Relaxed surfaces of Zr2NaB5 (R-3m)

Miller indices refer to the conventional cell with roughly a = 3.1 Å, c = 63.8 Å. A slab's termination, or an adsorbate's site, needn't be the most stable one. Unless it was free, the lattice is the bulk crystal's, which may come from another functional.

A (0001) slab (10 B, 2 Na and 4 Zr atoms), relaxed in r2SCAN+rVV10:
16
Lattice="3.1681 0 0 -1.5841 2.7437 0 0 0 33.0545" pbc="T T F"
Na 0 0 7.533
B 1.584 0.915 9.495
B 0 1.829 9.495
Zr 0 0 11.204
B 1.584 0.915 12.988
B 0 1.829 12.988
Zr 0 0 14.76
B 1.584 0.915 16.527
B 0 1.829 16.527
Zr 0 0 18.295
B 1.584 0.915 20.067
B 0 1.829 20.067
Zr 0 0 21.85
B 1.584 0.915 23.56
B 0 1.829 23.56
Na 0 0 25.521

A (11-26) slab (70 B, 14 Na and 28 Zr atoms), relaxed in r2SCAN+rVV10 with the first 38 atoms held:
112
Lattice="5.4873 0 0 1.8291 21.8056 0 0 0 25.9465" pbc="T T F"
Zr 1.829 18.209 11.148
Na 2.744 7.32 11.15
B 3.658 19.964 11.406
B 5.487 19.965 11.406
Na 4.573 10.803 11.662
Zr 1.829 21.72 11.664
B 1.829 1.661 11.92
B 3.658 1.661 11.92
B 2.744 12.778 11.952
B 6.402 12.778 11.952
Zr 5.487 3.413 12.177
Zr 4.573 14.481 12.202
B 1.829 5.115 12.428
B 3.658 5.115 12.428
B 2.744 16.232 12.459
B 6.402 16.232 12.459
Na 5.487 7.09 12.718
Zr 4.573 17.979 12.715
B 2.744 19.734 12.973
B 6.402 19.734 12.973
Na 1.829 10.573 13.229
Zr 4.573 21.49 13.231
B 0.915 1.431 13.488
B 4.573 1.431 13.488
B 3.658 12.548 13.519
B 5.487 12.548 13.519
Zr 2.744 3.182 13.745
Zr 1.829 14.25 13.769
B 0.915 4.885 13.995
B 4.573 4.885 13.995
B 3.658 16.002 14.026
B 5.487 16.002 14.026
Na 2.744 6.86 14.285
Zr 1.829 17.749 14.283
B 3.658 19.504 14.54
B 5.487 19.504 14.541
Na 4.573 10.343 14.796
Zr 1.829 21.26 14.798
Na 2.743 4.012 7.125
Zr 1.83 15.28 7.542
Na 4.575 12.031 7.77
B 3.71 16.892 7.838
B 5.435 16.892 7.839
Zr 1.83 18.717 7.956
B 0.775 5.885 8.175
B 4.708 5.877 8.167
B 3.713 20.418 8.356
B 5.433 20.418 8.356
Zr 5.487 0.362 8.467
B 1.876 2.099 8.864
B 3.611 2.1 8.864
B 2.677 13.44 8.888
B 6.471 13.439 8.888
Zr 5.487 3.709 8.989
Zr 4.574 14.958 9.06
B 1.86 5.58 9.311
B 3.626 5.576 9.308
B 2.729 16.729 9.314
B 6.417 16.73 9.314
Na 5.46 7.849 9.536
Zr 4.573 18.456 9.534
B 2.728 20.199 9.815
B 6.418 20.199 9.815
Na 1.844 11.143 9.909
Zr 2.744 0.134 10.071
B 0.912 1.86 10.349
B 4.575 1.86 10.349
B 3.648 13.075 10.36
B 5.499 13.073 10.36
Zr 2.743 3.649 10.606
Zr 1.829 14.773 10.683
B 0.888 5.337 10.864
B 4.599 5.335 10.864
B 3.662 16.48 10.899
B 5.484 16.48 10.899
B 1.833 1.183 15.047
B 3.654 1.183 15.047
B 2.717 12.328 15.082
B 6.429 12.326 15.082
Zr 5.487 2.89 15.263
Zr 4.573 14.014 15.34
B 1.817 4.59 15.587
B 3.668 4.588 15.587
B 2.741 15.804 15.597
B 6.404 15.803 15.597
Zr 4.573 17.529 15.876
Na 5.472 6.52 16.038
B 2.728 19.269 16.131
B 6.418 19.269 16.131
Na 1.856 9.814 16.41
Zr 4.573 21.012 16.413
B 0.9 0.934 16.633
B 4.587 0.934 16.633
B 3.69 12.087 16.638
B 5.457 12.083 16.635
Zr 2.743 2.705 16.886
Zr 1.829 13.954 16.957
B 0.845 4.224 17.058
B 4.639 4.223 17.058
B 3.705 15.563 17.083
B 5.44 15.564 17.083
Zr 1.829 17.301 17.48
B 3.713 19.051 17.591
B 5.433 19.051 17.591
B 1.054 11.778 17.772
B 2.608 11.786 17.78
Zr 1.828 20.752 17.991
B 1.881 0.771 18.107
B 3.606 0.771 18.108
Na 2.741 5.632 18.177
Zr 5.486 2.383 18.405
Na 4.573 13.651 18.821

A (1 0 -1 10) slab (50 B, 10 Na and 20 Zr atoms), relaxed in r2SCAN+rVV10 with the first 27 atoms held:
80
Lattice="3.1681 0 0 0 23.4327 0 0 0 27.5461" pbc="T T F"
B 0 13.035 11.626
B 0 20.981 12.231
Zr 1.584 22.968 12.382
B 1.584 13.391 12.468
B 0 1.476 12.552
Zr 0 15.374 12.621
B 1.584 17.365 12.77
Na 1.584 7.626 12.925
B 0 9.82 12.988
B 1.584 1.833 13.394
Na 0 4.028 13.457
B 0 17.722 13.612
B 1.584 10.177 13.83
Zr 1.584 19.712 13.762
B 0 21.695 13.915
Zr 0 12.119 14.001
B 1.584 14.105 14.152
B 1.584 22.052 14.757
Zr 0 0.606 14.908
B 0 14.462 14.994
B 1.584 2.547 15.078
Zr 1.584 16.445 15.147
B 0 18.435 15.296
Na 0 8.696 15.451
B 1.584 10.891 15.514
B 0 2.904 15.92
Na 1.584 5.099 15.983
Na 1.584 5.675 7.501
Zr 0 13.325 7.622
B 1.584 15.133 7.837
B 0 23.234 7.88
Na 0 2.26 8.194
B 1.584 23.307 8.278
B 0 7.725 8.353
B 0 15.563 8.502
B 1.584 8.067 8.697
Zr 1.584 17.558 8.707
Zr 0 10.066 8.95
B 0 19.379 9.002
B 1.584 12.034 9.097
B 1.584 19.83 9.675
Zr 0 21.801 9.837
B 0 12.361 9.918
B 1.584 0.445 10.045
Zr 1.584 14.306 10.138
B 0 16.31 10.23
Na 0 6.382 10.462
B 1.584 8.799 10.461
B 0 0.761 10.861
Na 1.584 2.953 10.928
B 1.584 16.668 11.065
B 0 9.127 11.274
Zr 0 18.622 11.286
B 1.584 20.598 11.398
Zr 1.584 11.082 11.46
B 1.584 18.812 16.128
Zr 0 20.785 16.235
B 0 11.222 16.352
Zr 1.584 13.209 16.479
B 1.584 22.738 16.456
B 0 15.182 16.719
B 0 23.078 17.295
Zr 1.584 1.636 17.377
B 1.584 15.537 17.549
B 0 3.551 17.652
Zr 0 17.602 17.704
B 1.584 19.582 17.845
B 0 11.979 18.011
Na 1.584 9.828 18.188
B 1.584 3.788 18.458
B 0 20.002 18.538
B 1.584 12.399 18.715
Zr 1.584 21.833 18.823
B 0 0.411 19.005
Na 0 5.963 19.068
Zr 0 14.129 19.074
B 1.584 16.244 19.319
B 1.584 0.846 19.662
B 0 16.432 19.766
Zr 0 2.657 19.923

A (11-20) slab (70 B, 14 Na and 28 Zr atoms), relaxed in r2SCAN+rVV10:
112
Lattice="5.4873 0 0 1.8291 21.5743 0 0 0 24.5043" pbc="T T F"
Na 5.49 8.65 6.98
Na 1.827 12.924 6.98
Zr 5.486 1.739 7.41
Zr 1.83 19.835 7.41
Zr 5.484 5.144 7.456
Zr 1.833 16.43 7.456
B 1.883 -0.001 7.566
B 3.605 0.001 7.566
B 1.87 3.489 7.569
B 3.613 3.489 7.569
B 3.703 18.085 7.569
B 5.447 18.085 7.569
B 1.959 7.035 7.735
B 3.521 7.038 7.742
B 3.795 14.536 7.742
B 5.358 14.539 7.735
B 0.901 0 9.043
B 4.587 0 9.043
B 0.885 6.951 9.037
B 4.596 6.952 9.039
Na 2.729 9.122 9.026
Na 4.588 12.452 9.026
B 2.721 14.622 9.039
B 6.431 14.623 9.037
Zr 2.742 1.746 9.051
B 0.898 3.483 9.065
B 4.585 3.483 9.065
Zr 2.74 5.197 9.095
Zr 4.576 16.377 9.095
B 2.732 18.091 9.065
B 6.419 18.091 9.065
Zr 4.574 19.828 9.051
Na 5.482 8.984 10.585
Na 1.834 12.591 10.585
B 1.825 0 10.663
B 3.662 0 10.663
Zr 5.486 1.744 10.664
B 1.82 3.489 10.675
B 3.664 3.489 10.675
Zr 5.484 5.273 10.653
B 1.85 6.989 10.68
B 3.631 6.988 10.68
B 3.686 14.587 10.68
B 5.467 14.585 10.68
Zr 1.832 16.301 10.653
B 3.653 18.085 10.675
B 5.497 18.085 10.675
Zr 1.83 19.83 10.664
B 0.917 0 12.252
B 4.571 0 12.252
Zr 2.742 1.75 12.252
B 0.909 3.494 12.252
B 4.575 3.494 12.252
Zr 2.741 5.246 12.252
B 0.908 6.985 12.252
B 4.573 6.984 12.252
Na 2.742 9.016 12.252
Na 4.574 12.558 12.252
B 2.743 14.59 12.252
B 6.408 14.589 12.252
Zr 4.575 16.328 12.252
B 2.742 18.081 12.252
B 6.408 18.08 12.252
Zr 4.574 19.824 12.252
B 1.825 0 13.841
B 3.662 0 13.841
Zr 5.486 1.744 13.84
B 1.82 3.489 13.829
B 3.664 3.489 13.829
B 1.85 6.989 13.824
B 3.631 6.988 13.825
B 3.686 14.587 13.825
B 5.467 14.585 13.824
B 3.653 18.085 13.829
B 5.497 18.085 13.829
Zr 1.83 19.83 13.84
Zr 5.484 5.273 13.851
Na 5.482 8.984 13.92
Na 1.834 12.591 13.92
Zr 1.832 16.301 13.851
B 0.898 3.483 15.439
B 4.585 3.483 15.44
Zr 2.74 5.197 15.41
Zr 4.576 16.377 15.41
B 2.732 18.091 15.44
B 6.419 18.091 15.439
B 0.901 0 15.461
B 4.587 0 15.461
Zr 2.742 1.746 15.454
B 0.885 6.951 15.467
B 4.596 6.952 15.466
Na 2.729 9.122 15.478
Na 4.588 12.452 15.478
B 2.721 14.622 15.466
B 6.431 14.623 15.467
Zr 4.574 19.828 15.454
B 1.959 7.035 16.769
B 3.521 7.038 16.762
B 3.795 14.536 16.762
B 5.358 14.539 16.769
B 1.883 -0.001 16.939
B 3.605 0.001 16.939
B 1.87 3.489 16.936
B 3.613 3.489 16.936
B 3.703 18.085 16.936
B 5.447 18.085 16.936
Zr 5.484 5.144 17.049
Zr 1.833 16.43 17.049
Zr 5.486 1.739 17.094
Zr 1.83 19.835 17.094
Na 5.49 8.65 17.524
Na 1.827 12.924 17.524

A (11-20) slab (70 B, 14 Na and 28 Zr atoms), relaxed in r2SCAN+rVV10:
112
Lattice="5.4873 0 0 1.8291 21.8056 0 0 0 27.0266" pbc="T T F"
Na 5.481 6.578 8.217
Na 1.837 11.06 8.255
Zr 5.486 3.069 8.709
Zr 1.831 14.574 8.731
Zr 1.83 17.982 8.679
Zr 1.828 21.466 8.672
B 1.871 1.415 8.826
B 3.614 1.415 8.825
B 3.703 16.228 8.841
B 5.445 16.228 8.841
B 3.712 19.724 8.831
B 5.433 19.724 8.831
B 1.957 4.969 8.985
B 3.519 4.974 8.99
B 3.796 12.673 9.019
B 5.358 12.674 9.017
B 0.899 1.412 10.32
B 4.585 1.412 10.32
Zr 2.741 3.13 10.345
B 0.885 4.887 10.287
B 4.596 4.888 10.286
Na 2.724 7.078 10.259
Na 4.591 10.57 10.293
B 2.721 12.762 10.316
B 6.431 12.763 10.316
B 2.731 16.237 10.335
B 6.417 16.238 10.335
Zr 4.574 17.977 10.317
B 2.729 19.727 10.306
B 6.416 19.728 10.306
Zr 4.572 21.478 10.309
Zr 4.575 14.52 10.368
Na 5.48 6.934 11.825
B 1.82 1.422 11.929
B 3.664 1.422 11.929
Zr 5.485 3.21 11.904
B 1.85 4.931 11.928
B 3.631 4.93 11.928
Na 1.836 10.72 11.859
Zr 1.832 14.446 11.927
B 3.653 16.234 11.945
B 5.496 16.234 11.945
Zr 1.83 17.983 11.93
B 3.655 19.731 11.925
B 5.491 19.731 11.925
Zr 1.828 21.479 11.922
B 3.685 12.727 11.957
B 5.467 12.725 11.958
B 0.909 1.43 13.506
B 4.575 1.43 13.506
Zr 2.741 3.186 13.502
B 0.909 4.931 13.498
B 4.573 4.929 13.498
Na 2.742 6.97 13.494
Na 4.575 10.693 13.532
B 2.744 12.734 13.528
B 6.408 12.732 13.528
Zr 4.575 14.477 13.524
B 2.741 16.233 13.521
B 6.407 16.233 13.521
Zr 4.574 17.98 13.517
B 2.746 19.734 13.513
B 6.4 19.734 13.513
Zr 4.572 21.488 13.51
B 1.82 1.429 15.082
B 3.664 1.429 15.082
Zr 5.485 3.217 15.1
B 1.85 4.938 15.069
B 3.631 4.936 15.069
B 3.686 12.733 15.099
B 5.467 12.732 15.099
Zr 1.832 14.453 15.122
B 3.653 16.241 15.097
B 5.496 16.241 15.097
Zr 1.83 17.989 15.104
B 3.655 19.738 15.101
B 5.491 19.738 15.101
Zr 1.828 21.486 15.097
Na 5.48 6.943 15.168
Na 1.837 10.729 15.202
B 0.899 1.426 16.691
B 4.585 1.426 16.691
Zr 2.742 3.143 16.659
B 0.885 4.9 16.711
B 4.596 4.901 16.711
Na 2.725 7.093 16.733
B 2.72 12.775 16.741
B 6.431 12.776 16.74
Zr 4.575 14.533 16.681
B 2.731 16.251 16.707
B 6.417 16.251 16.706
Zr 4.573 17.991 16.717
B 2.729 19.741 16.721
B 6.416 19.741 16.72
Zr 4.572 21.492 16.71
Na 4.593 10.585 16.767
B 1.959 4.989 18.009
B 3.521 4.99 18.008
B 3.797 12.689 18.036
B 5.359 12.694 18.041
B 1.871 1.435 18.186
B 3.614 1.435 18.186
B 3.703 16.248 18.201
B 5.445 16.248 18.201
B 3.712 19.744 18.196
B 5.433 19.744 18.196
Zr 5.485 3.089 18.296
Zr 1.831 14.594 18.318
Zr 1.828 21.487 18.347
Zr 1.83 18.002 18.355
Na 5.48 6.603 18.771
Na 1.836 11.085 18.81

A (11-29) slab (70 B, 14 Na and 28 Zr atoms), relaxed in r2SCAN+rVV10 with the first 52 atoms held:
112
Lattice="5.4873 0 0 -0.9146 22.0914 0 0 0 28.1656" pbc="T T F"
B 1.829 0.05 11.75
B 3.658 0.05 11.75
B 0 14.886 11.774
B 3.658 14.886 11.774
Zr 0 1.778 12.131
Na 4.573 9.186 12.141
Zr 1.829 16.61 12.154
B 1.829 3.459 12.501
B 3.658 3.459 12.501
B 0 18.343 12.536
B 3.658 18.343 12.536
B 0.915 11.136 12.57
B 2.744 11.136 12.57
Na 0 5.408 12.931
Zr 4.573 12.817 12.941
Zr 1.829 20.076 12.918
B 0.915 14.545 13.321
B 2.744 14.545 13.321
B 0 21.8 13.297
B 3.658 21.8 13.297
Zr 2.744 1.438 13.678
Na 1.829 8.846 13.688
Zr 4.573 16.27 13.701
B 0.915 3.118 14.048
B 4.573 3.118 14.048
B 0 10.795 14.117
B 3.658 10.795 14.117
B 0.915 18.002 14.083
B 2.744 18.003 14.083
Na 2.744 5.068 14.478
Zr 1.829 12.476 14.487
Zr 4.573 19.735 14.464
B 0.915 21.46 14.844
B 2.744 21.46 14.844
B 0 14.204 14.868
B 3.658 14.205 14.868
Zr 0 1.097 15.225
Na 4.573 8.505 15.235
Zr 1.829 15.929 15.248
B 1.829 2.778 15.595
B 3.658 2.777 15.595
B 0 17.662 15.63
B 3.658 17.662 15.63
B 0.915 10.455 15.664
B 2.744 10.454 15.664
Na 0 4.727 16.025
Zr 4.573 12.135 16.034
Zr 1.829 19.394 16.011
B 0.915 13.864 16.415
B 2.744 13.864 16.415
B 0 21.119 16.391
B 3.658 21.119 16.391
Na 1.83 10.847 6.936
B -0.133 12.066 8.132
B 3.788 12.073 8.127
Zr 1.831 14.011 8.288
B -0.044 15.588 8.758
B 3.703 15.589 8.758
Na 4.564 9.789 8.984
Zr 1.83 17.343 8.993
B 0.943 11.866 9.425
B 2.716 11.87 9.426
B -0.058 19.02 9.527
B 3.716 19.021 9.527
Zr 1.829 20.779 9.761
Zr 4.573 13.57 9.862
B 0.928 15.264 10.216
B 2.731 15.264 10.217
B 0.866 0.375 10.29
B 4.621 0.375 10.291
Na 1.831 9.582 10.529
Zr 2.743 2.043 10.551
Zr 4.573 16.975 10.585
Na 2.749 5.633 10.793
B -0.022 11.479 11.023
B 3.68 11.483 11.024
B 0.93 18.7 10.961
B 2.729 18.7 10.961
B 0.785 3.816 11.192
B 4.704 3.816 11.195
Zr 4.573 20.422 11.347
Zr 1.829 13.16 11.374
Zr 2.743 0.754 16.792
Zr 4.573 15.583 16.819
B -0.131 10.097 16.971
B 3.788 10.097 16.973
B 0.893 2.431 17.142
B 4.595 2.435 17.143
B 0.929 17.305 17.205
B 2.729 17.305 17.204
Na 1.824 8.28 17.372
Na 2.742 4.332 17.636
Zr 1.83 11.871 17.615
Zr 4.573 19.03 17.581
B -0.048 13.539 17.875
B 3.706 13.539 17.876
B 0.927 20.74 17.949
B 2.73 20.741 17.949
Zr 0 0.343 18.304
Zr 1.829 15.226 18.404
B -0.058 16.984 18.639
B 3.716 16.985 18.639
B 1.857 2.044 18.74
B 3.63 2.047 18.741
Na 0.009 4.124 19.182
Zr 1.828 18.662 19.172
B -0.044 20.416 19.407
B 3.702 20.417 19.407
Zr 1.827 21.994 19.878
B 0.784 1.841 20.038
B 4.706 1.847 20.034
Na 2.743 3.067 21.23

A (11-23) slab (70 B, 14 Na and 28 Zr atoms), relaxed in r2SCAN+rVV10:
112
Lattice="5.4873 0 0 -0.9146 21.6323 0 0 0 25.8009" pbc="T T F"
Na 1.825 12.667 7.075
Zr 1.829 16.1 7.798
B -0.135 14.189 7.959
B 3.789 14.191 7.957
B -0.044 17.74 8.013
B 3.701 17.74 8.013
Zr 1.829 19.498 7.961
Zr 2.744 1.337 8.174
Na 2.738 8.305 8.193
B -0.054 21.224 8.224
B 3.712 21.224 8.223
B 0.871 3.074 8.44
B 4.615 3.073 8.44
Zr 2.744 4.737 8.429
B 0.782 6.6 8.828
B 4.707 6.604 8.831
Na 4.559 12.045 9.136
B 0.94 14.193 9.264
B 2.716 14.196 9.265
Zr 4.572 15.939 9.431
B 0.928 17.655 9.506
B 2.729 17.655 9.506
Zr 4.573 19.389 9.598
B 0.929 21.133 9.697
B 2.729 21.133 9.697
Zr 0 1.244 9.812
B 1.843 2.977 9.932
B 3.644 2.976 9.932
Zr 0 4.683 10.068
B 1.854 6.439 10.12
B 3.633 6.439 10.119
Na 0.006 8.61 10.226
Na 1.835 12.069 10.687
B -0.024 14.059 10.903
B 3.681 14.061 10.904
Zr 1.828 15.77 10.981
B 0.007 17.55 11.112
B 3.651 17.55 11.112
Zr 1.829 19.293 11.208
B 0.004 21.034 11.315
B 3.654 21.034 11.314
Zr 2.744 1.142 11.422
B 0.922 2.883 11.541
B 4.565 2.883 11.54
Zr 2.744 4.665 11.628
B 0.892 6.379 11.76
B 4.596 6.377 11.759
Na 2.749 8.384 11.781
Na 4.574 11.943 12.349
B 0.918 13.965 12.473
B 2.739 13.964 12.472
Zr 4.573 15.699 12.58
B 0.918 17.449 12.686
B 2.74 17.449 12.686
Zr 4.573 19.19 12.793
B 0.912 20.936 12.9
B 2.746 20.936 12.9
Zr 0 1.05 13.008
B 1.833 2.791 13.115
B 3.655 2.791 13.115
Zr 0 4.541 13.221
B 1.833 6.276 13.328
B 3.655 6.275 13.328
Na -0.001 8.298 13.452
Na 1.824 11.856 14.02
B -0.024 13.864 14.041
B 3.681 13.862 14.041
Zr 1.829 15.576 14.173
B 0.008 17.358 14.26
B 3.651 17.357 14.26
Zr 1.829 19.098 14.379
B 0.004 20.839 14.486
B 3.655 20.839 14.486
Zr 2.744 0.948 14.592
B 0.922 2.69 14.689
B 4.566 2.69 14.688
Zr 2.744 4.47 14.82
B 0.892 6.18 14.897
B 4.597 6.181 14.897
Na 2.738 8.172 15.113
Na 4.567 11.631 15.575
B 0.94 13.802 15.681
B 2.719 13.801 15.681
Zr 4.573 15.557 15.733
B 0.929 17.264 15.869
B 2.729 17.264 15.869
Zr 4.573 18.996 15.989
B 0.929 20.739 16.104
B 2.73 20.739 16.104
Zr 0 0.852 16.203
B 1.843 2.585 16.295
B 3.645 2.585 16.295
Zr 0 4.302 16.37
B 1.857 6.044 16.536
B 3.632 6.048 16.537
Na 0.013 8.196 16.665
B -0.134 13.636 16.97
B 3.791 13.64 16.973
Zr 1.829 15.504 17.372
B -0.043 17.167 17.361
B 3.701 17.167 17.361
Na 1.834 11.936 17.608
Zr 1.829 18.903 17.626
B -0.053 20.649 17.577
B 3.712 20.649 17.577
Zr 2.744 0.742 17.84
B 0.872 2.501 17.788
B 4.617 2.5 17.787
B 0.784 6.05 17.844
B 4.707 6.052 17.842
Zr 2.744 4.141 18.003
Na 2.748 7.573 18.726

A (1 1 -2 15) slab (70 B, 14 Na and 28 Zr atoms), relaxed in r2SCAN+rVV10:
112
Lattice="5.4873 0 0 -0.9146 22.9822 0 0 0 25.1451" pbc="T T F"
Na 2.736 1.053 7.437
Na 1.829 6.129 7.5
Zr 1.829 13.104 7.552
Zr 4.574 9.316 7.926
B -0.149 22.458 7.941
B 3.8 22.46 7.939
B 1.046 18.556 7.973
B 2.608 18.555 7.974
B -0.037 14.613 8.115
B 3.694 14.613 8.115
Zr 4.57 20.206 8.309
B 0.947 10.95 8.497
B 2.712 10.95 8.497
Zr 1.828 16.325 8.543
B -0.058 7.297 8.87
B 3.718 7.297 8.87
Zr 4.573 12.523 8.997
B 0.948 21.942 8.995
B 2.705 21.942 8.994
B -0.018 18.066 9.191
B 3.673 18.065 9.191
Na 4.571 4.847 9.344
Zr 1.83 8.764 9.327
B 0.921 14.173 9.563
B 2.737 14.173 9.563
Na -0.001 1.099 9.755
B 0.001 10.387 9.94
B 3.659 10.387 9.94
Zr 1.827 19.804 9.876
Zr 4.572 15.839 10.063
B 0.895 6.659 10.232
B 2.765 6.659 10.232
Zr 1.829 12.031 10.527
B -0.031 21.359 10.471
B 3.684 21.359 10.472
B 0.923 17.506 10.69
B 2.733 17.506 10.69
Na 1.843 4.227 10.909
Zr 4.574 8.263 10.909
Na 2.739 0.308 11.133
B 0 13.664 11.069
B 3.658 13.664 11.069
Zr 4.571 19.173 11.293
B 0.918 9.86 11.458
B 2.742 9.86 11.458
Zr 1.829 15.332 11.611
B -0.004 6.055 11.723
B 3.666 6.056 11.723
B 0.904 20.786 11.939
B 2.75 20.785 11.939
Zr 4.573 11.506 12.04
B 0.001 16.976 12.176
B 3.655 16.976 12.176
Zr 1.83 7.659 12.328
Na 4.577 3.634 12.469
B 0.914 13.156 12.573
B 2.744 13.156 12.573
Na 4.569 22.678 12.676
Zr 1.828 18.653 12.817
B 0.003 9.336 12.969
B 3.657 9.336 12.969
Zr 4.572 14.805 13.105
B 0.908 5.526 13.207
B 2.754 5.526 13.206
B -0.008 20.255 13.422
B 3.663 20.256 13.423
Zr 1.83 10.98 13.534
B 0.916 16.452 13.687
B 2.741 16.452 13.687
Zr 4.575 7.138 13.852
Na 1.833 3.021 14.012
B 0 12.648 14.076
B 3.658 12.648 14.076
Zr 4.572 18.049 14.236
Na 1.815 22.084 14.236
B 0.925 8.806 14.455
B 2.735 8.806 14.455
Zr 1.829 14.28 14.618
B -0.026 4.953 14.673
B 3.689 4.953 14.674
B 0.893 19.652 14.913
B 2.763 19.653 14.913
Zr 4.574 10.473 15.082
B -0.001 15.925 15.205
B 3.658 15.925 15.205
Zr 1.831 6.507 15.27
Na 4.574 2.23 15.39
B 0.922 12.138 15.583
B 2.737 12.138 15.582
Zr 1.828 17.547 15.818
Na 4.575 21.464 15.801
B -0.015 8.246 15.954
B 3.676 8.246 15.954
B 2.711 4.37 16.15
Zr 4.573 13.788 16.148
B 0.953 4.369 16.151
B -0.06 19.014 16.275
B 3.716 19.014 16.275
Zr 1.83 9.987 16.602
B 0.946 15.361 16.648
B 2.711 15.361 16.648
Zr 4.576 6.105 16.836
B -0.036 11.699 17.03
B 3.695 11.699 17.03
B -0.142 3.851 17.206
B 3.808 3.854 17.204
B 1.051 7.756 17.171
B 2.612 7.756 17.172
Zr 4.572 16.995 17.219
Zr 1.829 13.207 17.594
Na 1.829 20.183 17.645
Na 1.837 2.276 17.708
